Relaxed structures: Rh(111) on LiF(001) (rock salt structure)

The metal film is strained to fit the substrate, and the learned potential PET-MAD placed it. DFT then relaxed the substrate's upper half and the film's two nearest planes, with the rest of the film rigid.

The substrate's slab alone (55 F and 55 Li atoms), relaxed in r2SCAN+rVV10:
110
Lattice="2.8095 8.4285 0 -8.4285 5.619 0 0 0 28.3536" pbc="T T F"
F -1.405 1.407 5.5
F -4.215 4.216 5.5
F -1.405 4.216 5.5
F 1.404 4.216 5.5
F -7.024 7.026 5.5
F -4.215 7.026 5.5
F -1.405 7.026 5.5
F 1.404 7.026 5.5
F -4.215 9.835 5.5
F -1.405 9.835 5.5
F -4.215 12.645 5.5
Li 0 0.003 5.559
Li -2.809 2.812 5.559
Li 0 2.812 5.559
Li -5.619 5.622 5.559
Li -2.809 5.622 5.559
Li 0 5.622 5.559
Li -5.619 8.431 5.559
Li -2.809 8.431 5.559
Li 0 8.431 5.559
Li -5.619 11.241 5.559
Li -2.809 11.241 5.559
F 0 0.002 7.512
Li -1.404 1.407 7.5
F -2.809 2.812 7.512
F 0 2.812 7.512
Li -4.214 4.216 7.5
Li -1.404 4.216 7.5
Li 1.405 4.216 7.5
F -5.619 5.621 7.512
F -2.809 5.621 7.512
F 0 5.621 7.512
Li -7.023 7.026 7.5
Li -4.214 7.026 7.5
Li -1.404 7.026 7.5
Li 1.405 7.026 7.5
F -5.619 8.431 7.512
F -2.809 8.431 7.512
F 0 8.431 7.512
Li -4.214 9.835 7.5
Li -1.404 9.835 7.5
F -5.619 11.24 7.512
F -2.809 11.24 7.512
Li -4.214 12.645 7.5
Li 0 0 9.497
F -1.405 1.405 9.497
Li -2.809 2.809 9.497
Li 0 2.81 9.497
F -4.214 4.214 9.497
F -1.405 4.214 9.497
F 1.405 4.214 9.497
Li -5.619 5.619 9.497
Li -2.81 5.619 9.497
Li 0 5.619 9.497
F -7.024 7.024 9.497
F -4.214 7.024 9.497
F -1.405 7.024 9.497
F 1.405 7.024 9.497
Li -5.619 8.428 9.497
Li -2.81 8.428 9.497
Li 0 8.428 9.497
F -4.214 9.833 9.497
F -1.405 9.833 9.497
Li -5.619 11.238 9.497
Li -2.809 11.238 9.497
F -4.214 12.643 9.497
Li -1.407 1.402 11.489
F -2.812 2.807 11.477
F -0.003 2.807 11.477
Li -4.217 4.211 11.489
Li -1.407 4.211 11.489
Li 1.402 4.211 11.489
F -5.622 5.616 11.477
F -2.812 5.616 11.477
F -0.003 5.616 11.477
Li -7.027 7.021 11.489
Li -4.217 7.021 11.489
Li -1.408 7.021 11.489
Li 1.402 7.021 11.489
F -5.622 8.426 11.477
F -2.812 8.426 11.477
F -0.003 8.426 11.477
F 2.807 8.426 11.477
Li -4.217 9.83 11.489
Li -1.407 9.83 11.489
F -5.622 11.235 11.477
F -2.812 11.235 11.477
Li -4.217 12.64 11.489
Li -2.814 2.808 13.426
Li -0.004 2.808 13.426
Li -5.623 5.617 13.426
Li -2.814 5.617 13.426
Li -0.004 5.617 13.426
Li -5.623 8.427 13.426
Li -2.814 8.427 13.426
Li -0.004 8.427 13.426
Li 2.805 8.427 13.426
Li -5.623 11.236 13.426
Li -2.814 11.236 13.426
F -1.407 1.398 13.485
F -4.216 4.208 13.485
F -1.407 4.208 13.485
F 1.403 4.208 13.485
F -7.026 7.017 13.485
F -4.216 7.017 13.485
F -1.407 7.017 13.485
F 1.403 7.017 13.485
F -4.216 9.827 13.485
F -1.407 9.827 13.485
F -4.216 12.636 13.485

The strained film alone (56 Rh atoms), relaxed in r2SCAN+rVV10:
56
Lattice="2.8095 8.4285 0 -8.4285 5.619 0 0 0 28.3536" pbc="T T F"
Rh -0.659 2.343 15.844
Rh -3.268 3.347 15.844
Rh -5.877 4.35 15.844
Rh -1.261 4.952 15.844
Rh -3.87 5.956 15.844
Rh 0.746 6.558 15.844
Rh -6.479 6.959 15.844
Rh -1.863 7.561 15.844
Rh -4.472 8.564 15.844
Rh 0.144 9.166 15.844
Rh -7.081 9.568 15.844
Rh -2.465 10.17 15.844
Rh -5.074 11.173 15.844
Rh -5.676 13.782 15.844
Rh 0.401 1.208 18.004
Rh -2.208 2.212 18.004
Rh -4.817 3.215 18.004
Rh -0.201 3.817 18.004
Rh -2.81 4.821 18.004
Rh 1.806 5.423 18.004
Rh -5.419 5.824 18.004
Rh -0.803 6.426 18.004
Rh -3.412 7.429 18.004
Rh 1.204 8.031 18.004
Rh -6.021 8.433 18.004
Rh -1.405 9.035 18.004
Rh -4.014 10.038 18.004
Rh -4.616 12.647 18.004
Rh -1.142 1.072 20.155
Rh 0.864 2.678 20.155
Rh -1.744 3.681 20.155
Rh -4.353 4.684 20.155
Rh 0.262 5.286 20.155
Rh -6.962 5.688 20.155
Rh -2.346 6.29 20.155
Rh 2.269 6.892 20.155
Rh -4.955 7.293 20.155
Rh -0.34 7.895 20.155
Rh -2.949 8.899 20.155
Rh -5.557 9.902 20.155
Rh -0.942 10.504 20.155
Rh -3.551 11.507 20.155
Rh -0.674 2.477 22.342
Rh -3.283 3.48 22.342
Rh 1.333 4.082 22.342
Rh -5.892 4.484 22.342
Rh -1.276 5.086 22.342
Rh -3.885 6.089 22.342
Rh 0.731 6.691 22.342
Rh -6.494 7.093 22.342
Rh -1.878 7.695 22.342
Rh 2.737 8.297 22.342
Rh -4.487 8.698 22.342
Rh 0.129 9.3 22.342
Rh -2.48 10.303 22.342
Rh -5.089 11.307 22.342
